Relaxed structures from a DFT study of Al at the Σ17 (530)[001] symmetric tilt grain boundary in bcc Mo

They can include metastable forms and reference structures, such as a clean host or a free molecule. Learned potentials proposed many of the starting structures, and made any amorphous part.

A slab (1 Al and 143 Mo atoms), relaxed in r2SCAN with the first 24 atoms held:
144
Lattice="9.4523 0 0 4.7262 9.186 0 0 0 38.2" pbc="T T F"
Mo 6.023 6.921 17.161
Mo 9.173 6.921 17.161
Mo 12.324 6.921 17.161
Mo 4.504 4.785 17.497
Mo 7.655 4.785 17.497
Mo 10.805 4.785 17.497
Mo 2.467 2.535 18.453
Mo 5.617 2.535 18.453
Mo 8.768 2.535 18.453
Mo 0.922 0.34 18.576
Mo 4.073 0.34 18.576
Mo 7.224 0.34 18.576
Mo 3.309 4.919 19.626
Mo 6.46 4.919 19.626
Mo 9.611 4.919 19.626
Mo 4.865 7.111 19.786
Mo 8.016 7.111 19.786
Mo 11.166 7.111 19.786
Mo 2.136 0.156 20.697
Mo 5.287 0.156 20.697
Mo 8.438 0.156 20.697
Mo 3.657 2.296 21.05
Mo 6.808 2.296 21.05
Mo 9.958 2.296 21.05
Mo 4.354 4.057 6.494
Mo 7.505 4.056 6.494
Mo 10.655 4.055 6.494
Mo 2.773 2.1 6.914
Mo 5.924 2.099 6.914
Mo 9.075 2.1 6.913
Mo 5.923 9.107 7.472
Mo 9.073 9.107 7.472
Mo 12.224 9.107 7.472
Mo 4.345 6.978 7.935
Mo 7.496 6.979 7.935
Mo 10.647 6.979 7.935
Mo 2.772 4.778 8.417
Mo 5.923 4.778 8.417
Mo 9.074 4.778 8.417
Mo 4.349 2.585 9.037
Mo 7.5 2.585 9.037
Mo 10.65 2.585 9.037
Mo 2.77 0.433 9.541
Mo 5.921 0.432 9.541
Mo 9.071 0.433 9.541
Mo 5.922 7.447 10.056
Mo 9.073 7.447 10.056
Mo 12.224 7.447 10.056
Mo 4.35 5.301 10.604
Mo 7.501 5.301 10.604
Mo 10.652 5.301 10.604
Mo 2.771 3.144 11.171
Mo 5.922 3.144 11.171
Mo 9.072 3.144 11.171
Mo 1.195 0.974 11.715
Mo 4.346 0.974 11.715
Mo 7.497 0.974 11.715
Mo 4.346 8.009 12.23
Mo 7.497 8.009 12.23
Mo 10.647 8.009 12.23
Mo 5.926 5.856 12.777
Mo 9.077 5.856 12.777
Mo 12.227 5.856 12.777
Mo 4.348 3.685 13.32
Mo 7.499 3.685 13.32
Mo 10.65 3.685 13.32
Mo 2.766 1.529 13.872
Mo 5.916 1.529 13.872
Mo 9.067 1.529 13.872
Mo 5.919 8.548 14.403
Mo 9.07 8.548 14.403
Mo 12.221 8.548 14.403
Mo 4.373 6.406 14.928
Mo 7.524 6.406 14.927
Mo 10.674 6.406 14.928
Mo 2.801 4.208 15.453
Mo 5.952 4.208 15.453
Mo 9.103 4.208 15.453
Mo 1.131 2.083 16.062
Mo 4.282 2.083 16.062
Mo 7.433 2.083 16.062
Mo 7.426 9.074 16.515
Mo 10.576 9.075 16.516
Mo 13.727 9.074 16.516
Mo 5.072 4.44 21.679
Mo 8.224 4.441 21.679
Mo 11.374 4.441 21.679
Mo 9.805 6.641 22.144
Mo 3.503 6.64 22.151
Mo 6.655 6.641 22.151
Mo 5.163 8.762 22.74
Mo 8.314 8.766 22.747
Mo 11.466 8.768 22.746
Mo 2.011 1.772 23.276
Mo 5.162 1.774 23.279
Mo 8.315 1.774 23.278
Mo 3.56 3.917 23.799
Mo 6.712 3.916 23.798
Mo 9.862 3.923 23.797
Mo 5.133 6.083 24.33
Mo 8.284 6.082 24.328
Mo 11.434 6.083 24.329
Mo 6.716 8.241 24.89
Mo 9.866 8.235 24.883
Mo 13.015 8.241 24.89
Mo 3.568 1.224 25.431
Mo 6.717 1.224 25.429
Mo 9.868 1.228 25.417
Mo 1.988 3.375 25.966
Mo 5.137 3.379 25.972
Mo 8.286 3.376 25.97
Mo 3.563 5.529 26.488
Mo 6.712 5.529 26.486
Mo 9.863 5.537 26.506
Mo 5.137 7.7 27.038
Mo 8.291 7.694 27.034
Mo 11.438 7.698 27.036
Mo 1.985 0.667 27.599
Mo 5.142 0.663 27.576
Mo 8.297 0.665 27.598
Mo 3.566 2.825 28.149
Mo 6.707 2.824 28.149
Mo 9.864 2.818 28.145
Mo 5.135 4.984 28.667
Mo 8.284 4.988 28.652
Mo 11.44 4.988 28.651
Mo 6.712 7.132 29.173
Mo 13.02 7.133 29.173
Mo 9.863 7.172 29.223
Mo 3.542 0.157 29.747
Mo 0.413 0.148 29.81
Mo 6.735 0.159 29.754
Mo 5.14 2.275 30.259
Mo 1.971 2.383 30.258
Mo 8.307 2.381 30.259
Mo 9.858 4.443 30.749
Mo 3.569 4.477 30.746
Mo 6.706 4.479 30.747
Mo 8.272 6.588 31.25
Mo 11.462 6.594 31.241
Mo 5.139 6.672 31.278
Mo 6.76 8.621 31.704
Mo 12.972 8.632 31.706
Al 9.863 8.725 31.809

A slab (1 Al and 143 Mo atoms), relaxed in r2SCAN with the first 24 atoms held:
144
Lattice="9.4523 0 0 4.7262 9.186 0 0 0 38.2" pbc="T T F"
Mo 6.023 6.921 17.161
Mo 9.173 6.921 17.161
Mo 12.324 6.921 17.161
Mo 4.504 4.785 17.497
Mo 7.655 4.785 17.497
Mo 10.805 4.785 17.497
Mo 2.467 2.535 18.453
Mo 5.617 2.535 18.453
Mo 8.768 2.535 18.453
Mo 0.922 0.34 18.576
Mo 4.073 0.34 18.576
Mo 7.224 0.34 18.576
Mo 3.309 4.919 19.626
Mo 6.46 4.919 19.626
Mo 9.611 4.919 19.626
Mo 4.865 7.111 19.786
Mo 8.016 7.111 19.786
Mo 11.166 7.111 19.786
Mo 2.136 0.156 20.697
Mo 5.287 0.156 20.697
Mo 8.438 0.156 20.697
Mo 3.657 2.296 21.05
Mo 6.808 2.296 21.05
Mo 9.958 2.296 21.05
Mo 4.354 4.056 6.493
Mo 7.505 4.056 6.493
Mo 10.656 4.056 6.493
Mo 2.774 2.099 6.913
Mo 5.925 2.099 6.913
Mo 9.075 2.099 6.913
Mo 5.923 9.105 7.472
Mo 9.074 9.105 7.472
Mo 12.224 9.105 7.472
Mo 4.346 6.977 7.935
Mo 7.496 6.977 7.935
Mo 10.647 6.977 7.935
Mo 2.773 4.776 8.416
Mo 5.924 4.776 8.416
Mo 9.074 4.776 8.416
Mo 4.349 2.584 9.037
Mo 7.499 2.584 9.037
Mo 10.65 2.584 9.037
Mo 2.77 0.431 9.54
Mo 5.921 0.431 9.54
Mo 9.072 0.431 9.54
Mo 5.922 7.446 10.056
Mo 9.073 7.446 10.056
Mo 12.224 7.446 10.056
Mo 4.351 5.3 10.603
Mo 7.501 5.3 10.603
Mo 10.652 5.3 10.603
Mo 2.771 3.143 11.171
Mo 5.922 3.143 11.171
Mo 9.073 3.143 11.171
Mo 1.195 0.973 11.715
Mo 4.346 0.973 11.715
Mo 7.497 0.973 11.715
Mo 4.346 8.008 12.23
Mo 7.497 8.008 12.23
Mo 10.648 8.008 12.23
Mo 5.926 5.856 12.777
Mo 9.077 5.855 12.777
Mo 12.227 5.855 12.777
Mo 4.348 3.684 13.32
Mo 7.499 3.684 13.319
Mo 10.65 3.684 13.319
Mo 2.765 1.528 13.872
Mo 5.916 1.528 13.872
Mo 9.067 1.529 13.872
Mo 5.919 8.548 14.403
Mo 9.07 8.548 14.403
Mo 12.22 8.548 14.403
Mo 4.373 6.405 14.927
Mo 7.524 6.405 14.928
Mo 10.675 6.405 14.927
Mo 2.802 4.208 15.453
Mo 5.953 4.208 15.453
Mo 9.104 4.208 15.453
Mo 1.131 2.083 16.063
Mo 4.282 2.083 16.062
Mo 7.433 2.083 16.062
Mo 7.426 9.074 16.515
Mo 10.577 9.075 16.516
Mo 13.727 9.074 16.516
Mo 5.074 4.439 21.673
Mo 8.224 4.441 21.681
Mo 11.376 4.442 21.681
Mo 3.503 6.64 22.147
Mo 6.651 6.639 22.148
Mo 9.803 6.639 22.151
Mo 5.163 8.772 22.745
Mo 8.314 8.766 22.746
Mo 11.465 8.766 22.746
Mo 2.012 1.774 23.277
Mo 5.163 1.775 23.274
Mo 8.313 1.773 23.277
Mo 3.56 3.921 23.803
Mo 6.712 3.92 23.803
Mo 9.863 3.914 23.798
Mo 5.135 6.085 24.319
Mo 8.285 6.083 24.333
Mo 11.434 6.083 24.333
Mo 6.715 8.234 24.883
Mo 9.866 8.242 24.885
Mo 13.016 8.235 24.883
Mo 3.567 1.228 25.423
Mo 6.717 1.228 25.424
Mo 9.868 1.231 25.439
Mo 1.984 3.378 25.971
Mo 5.138 3.383 25.976
Mo 8.292 3.379 25.971
Mo 3.564 5.53 26.493
Mo 6.708 5.53 26.492
Mo 9.865 5.527 26.473
Mo 5.138 7.695 27.032
Mo 8.289 7.704 27.03
Mo 11.442 7.704 27.03
Mo 1.996 0.669 27.581
Mo 5.141 0.667 27.601
Mo 8.29 0.669 27.579
Mo 3.562 2.817 28.143
Mo 6.716 2.817 28.142
Mo 9.866 2.85 28.189
Mo 8.277 4.991 28.643
Mo 11.452 4.993 28.643
Mo 5.138 4.989 28.68
Mo 9.867 7.105 29.173
Mo 6.713 7.153 29.167
Mo 13.022 7.154 29.167
Mo 0.414 0.138 29.782
Mo 3.574 0.157 29.771
Mo 6.704 0.16 29.771
Mo 2.027 2.291 30.23
Mo 8.25 2.284 30.235
Mo 5.138 2.374 30.262
Mo 3.515 4.471 30.735
Mo 6.763 4.467 30.734
Al 9.861 4.438 30.874
Mo 5.141 6.661 31.291
Mo 8.277 6.717 31.266
Mo 11.453 6.719 31.269
Mo 6.693 8.61 31.735
Mo 13.044 8.614 31.732
Mo 9.868 8.664 31.702

A slab (1 Al and 144 Mo atoms), relaxed in r2SCAN with the first 24 atoms held:
145
Lattice="9.4523 0 0 4.7262 9.186 0 0 0 38.2" pbc="T T F"
Mo 6.023 6.921 17.161
Mo 9.173 6.921 17.161
Mo 12.324 6.921 17.161
Mo 4.504 4.785 17.497
Mo 7.655 4.785 17.497
Mo 10.805 4.785 17.497
Mo 2.467 2.535 18.453
Mo 5.617 2.535 18.453
Mo 8.768 2.535 18.453
Mo 0.922 0.34 18.576
Mo 4.073 0.34 18.576
Mo 7.224 0.34 18.576
Mo 3.309 4.919 19.626
Mo 6.46 4.919 19.626
Mo 9.611 4.919 19.626
Mo 4.865 7.111 19.786
Mo 8.016 7.111 19.786
Mo 11.166 7.111 19.786
Mo 2.136 0.156 20.697
Mo 5.287 0.156 20.697
Mo 8.438 0.156 20.697
Mo 3.657 2.296 21.05
Mo 6.808 2.296 21.05
Mo 9.958 2.296 21.05
Mo 4.354 4.059 6.493
Mo 7.505 4.058 6.492
Mo 10.655 4.058 6.492
Mo 2.773 2.101 6.913
Mo 5.924 2.101 6.913
Mo 9.075 2.102 6.913
Mo 5.922 9.108 7.472
Mo 9.073 9.108 7.472
Mo 12.224 9.108 7.472
Mo 4.345 6.979 7.935
Mo 7.496 6.979 7.935
Mo 10.647 6.979 7.935
Mo 2.772 4.778 8.416
Mo 5.923 4.779 8.416
Mo 9.074 4.778 8.416
Mo 4.349 2.586 9.037
Mo 7.499 2.586 9.037
Mo 10.65 2.586 9.037
Mo 2.77 0.433 9.54
Mo 5.921 0.433 9.54
Mo 9.072 0.433 9.54
Mo 5.922 7.448 10.056
Mo 9.073 7.448 10.056
Mo 12.224 7.448 10.056
Mo 4.35 5.302 10.603
Mo 7.501 5.302 10.603
Mo 10.652 5.302 10.603
Mo 2.771 3.144 11.171
Mo 5.922 3.144 11.171
Mo 9.072 3.144 11.171
Mo 1.195 0.974 11.715
Mo 4.346 0.974 11.715
Mo 7.497 0.974 11.715
Mo 4.346 8.01 12.23
Mo 7.497 8.01 12.23
Mo 10.648 8.01 12.23
Mo 5.926 5.857 12.777
Mo 9.077 5.857 12.777
Mo 12.227 5.857 12.777
Mo 4.348 3.685 13.319
Mo 7.499 3.685 13.319
Mo 10.65 3.685 13.319
Mo 2.766 1.529 13.872
Mo 5.916 1.529 13.872
Mo 9.067 1.529 13.872
Mo 5.919 8.548 14.403
Mo 9.07 8.548 14.403
Mo 12.22 8.548 14.403
Mo 4.373 6.406 14.928
Mo 7.524 6.406 14.928
Mo 10.674 6.406 14.928
Mo 2.802 4.208 15.453
Mo 5.953 4.208 15.453
Mo 9.103 4.208 15.453
Mo 1.131 2.083 16.062
Mo 4.282 2.083 16.062
Mo 7.433 2.083 16.062
Mo 7.426 9.075 16.515
Mo 10.577 9.074 16.515
Mo 13.728 9.074 16.516
Mo 5.073 4.442 21.68
Mo 8.223 4.442 21.681
Mo 11.375 4.442 21.68
Mo 3.503 6.641 22.146
Mo 6.654 6.64 22.145
Mo 9.805 6.639 22.148
Mo 5.165 8.767 22.746
Mo 8.315 8.765 22.745
Mo 11.466 8.765 22.745
Mo 2.01 1.774 23.276
Mo 5.162 1.776 23.276
Mo 8.313 1.774 23.277
Mo 3.559 3.92 23.799
Mo 6.712 3.92 23.8
Mo 9.862 3.918 23.801
Mo 5.133 6.084 24.329
Mo 8.284 6.083 24.332
Mo 11.434 6.083 24.331
Mo 6.715 8.238 24.884
Mo 9.866 8.238 24.883
Mo 13.016 8.238 24.885
Mo 3.566 1.224 25.423
Mo 6.718 1.224 25.423
Mo 9.868 1.224 25.427
Mo 1.987 3.382 25.973
Mo 5.138 3.387 25.974
Mo 8.289 3.383 25.972
Mo 3.56 5.534 26.494
Mo 6.713 5.534 26.494
Mo 9.863 5.526 26.491
Mo 5.137 7.701 27.039
Mo 8.288 7.697 27.037
Mo 11.438 7.696 27.036
Mo 1.997 0.675 27.592
Mo 5.141 0.665 27.585
Mo 8.285 0.675 27.591
Mo 3.572 2.821 28.132
Mo 6.704 2.819 28.133
Mo 9.863 2.82 28.146
Mo 5.136 5.005 28.678
Mo 8.286 4.983 28.676
Mo 11.439 4.984 28.677
Mo 6.724 7.149 29.181
Mo 9.867 7.123 29.17
Mo 13.007 7.147 29.18
Mo 0.414 0.139 29.773
Mo 3.573 0.143 29.782
Mo 6.705 0.139 29.782
Mo 5.138 2.353 30.229
Mo 2.051 2.328 30.269
Mo 8.226 2.329 30.274
Mo 3.561 4.505 30.743
Mo 6.716 4.502 30.747
Mo 9.861 4.436 30.805
Mo 8.313 6.631 31.28
Mo 11.418 6.634 31.286
Mo 5.142 6.689 31.288
Mo 9.866 8.583 31.729
Mo 6.707 8.718 31.728
Mo 13.027 8.711 31.727
Al 9.865 1.709 32.224

A slab (1 Al and 143 Mo atoms), relaxed in r2SCAN with the first 24 atoms held:
144
Lattice="9.4523 0 0 4.7262 9.186 0 0 0 38.2" pbc="T T F"
Mo 6.023 6.921 17.161
Mo 9.173 6.921 17.161
Mo 12.324 6.921 17.161
Mo 4.504 4.785 17.497
Mo 7.655 4.785 17.497
Mo 10.805 4.785 17.497
Mo 2.467 2.535 18.453
Mo 5.617 2.535 18.453
Mo 8.768 2.535 18.453
Mo 0.922 0.34 18.576
Mo 4.073 0.34 18.576
Mo 7.224 0.34 18.576
Mo 3.309 4.919 19.626
Mo 6.46 4.919 19.626
Mo 9.611 4.919 19.626
Mo 4.865 7.111 19.786
Mo 8.016 7.111 19.786
Mo 11.166 7.111 19.786
Mo 2.136 0.156 20.697
Mo 5.287 0.156 20.697
Mo 8.438 0.156 20.697
Mo 3.657 2.296 21.05
Mo 6.808 2.296 21.05
Mo 9.958 2.296 21.05
Mo 4.354 4.055 6.492
Mo 7.505 4.055 6.492
Mo 10.655 4.055 6.492
Mo 2.773 2.098 6.912
Mo 5.924 2.098 6.912
Mo 9.075 2.098 6.912
Mo 5.922 9.104 7.471
Mo 9.073 9.104 7.471
Mo 12.224 9.104 7.471
Mo 4.345 6.976 7.934
Mo 7.496 6.976 7.934
Mo 10.647 6.976 7.934
Mo 2.773 4.775 8.415
Mo 5.923 4.775 8.415
Mo 9.074 4.775 8.415
Mo 4.349 2.583 9.036
Mo 7.5 2.583 9.036
Mo 10.65 2.583 9.036
Mo 2.77 0.43 9.54
Mo 5.921 0.43 9.54
Mo 9.071 0.43 9.54
Mo 5.922 7.445 10.055
Mo 9.073 7.445 10.055
Mo 12.224 7.445 10.055
Mo 4.35 5.299 10.603
Mo 7.501 5.299 10.603
Mo 10.652 5.299 10.603
Mo 2.771 3.142 11.17
Mo 5.922 3.142 11.171
Mo 9.072 3.142 11.17
Mo 1.195 0.972 11.714
Mo 4.346 0.972 11.714
Mo 7.497 0.972 11.714
Mo 4.346 8.008 12.229
Mo 7.497 8.008 12.229
Mo 10.648 8.008 12.229
Mo 5.926 5.855 12.776
Mo 9.077 5.854 12.776
Mo 12.227 5.855 12.777
Mo 4.348 3.683 13.319
Mo 7.499 3.683 13.319
Mo 10.65 3.683 13.319
Mo 2.766 1.528 13.872
Mo 5.916 1.528 13.872
Mo 9.067 1.528 13.871
Mo 5.919 8.547 14.402
Mo 9.07 8.547 14.402
Mo 12.22 8.547 14.403
Mo 4.373 6.405 14.927
Mo 7.524 6.405 14.927
Mo 10.674 6.405 14.927
Mo 2.802 4.207 15.452
Mo 5.952 4.207 15.453
Mo 9.103 4.207 15.452
Mo 1.131 2.082 16.062
Mo 4.282 2.083 16.062
Mo 7.432 2.083 16.062
Mo 7.426 9.074 16.515
Mo 10.576 9.074 16.517
Mo 13.727 9.074 16.515
Mo 5.074 4.441 21.681
Mo 8.225 4.439 21.68
Mo 11.375 4.439 21.682
Mo 9.805 6.636 22.143
Mo 3.504 6.639 22.151
Mo 6.656 6.64 22.154
Mo 5.164 8.762 22.737
Mo 8.318 8.765 22.75
Mo 11.465 8.765 22.75
Mo 2.012 1.768 23.279
Mo 5.162 1.772 23.279
Mo 8.311 1.769 23.279
Mo 3.564 3.912 23.799
Mo 6.714 3.911 23.799
Mo 9.865 3.92 23.81
Mo 5.135 6.079 24.335
Mo 8.286 6.078 24.329
Mo 11.435 6.078 24.328
Mo 6.716 8.235 24.892
Mo 9.869 8.23 24.875
Mo 13.023 8.237 24.89
Mo 3.568 1.227 25.433
Mo 6.721 1.228 25.433
Mo 9.87 1.218 25.427
Mo 1.989 3.371 25.97
Mo 5.141 3.367 25.984
Mo 8.291 3.372 25.971
Mo 3.565 5.519 26.481
Mo 6.711 5.517 26.481
Mo 9.865 5.538 26.521
Mo 5.142 7.695 27.029
Mo 8.282 7.7 27.008
Mo 11.454 7.697 27.005
Mo 5.144 0.627 27.604
Mo 1.987 0.67 27.596
Mo 8.302 0.669 27.594
Mo 3.567 2.818 28.16
Mo 6.717 2.819 28.16
Mo 9.867 2.799 28.152
Mo 5.139 4.979 28.671
Mo 8.279 4.966 28.653
Mo 11.453 4.966 28.652
Mo 6.739 7.132 29.147
Mo 13 7.13 29.148
Al 9.868 7.157 29.152
Mo 0.416 0.13 29.801
Mo 3.552 0.148 29.777
Mo 6.731 0.145 29.771
Mo 1.982 2.334 30.271
Mo 5.137 2.335 30.281
Mo 8.301 2.329 30.27
Mo 3.583 4.473 30.742
Mo 6.697 4.471 30.739
Mo 9.866 4.524 30.678
Mo 5.141 6.634 31.302
Mo 8.239 6.631 31.292
Mo 11.495 6.623 31.293
Mo 9.876 8.544 31.621
Mo 6.717 8.575 31.719
Mo 13.017 8.582 31.714
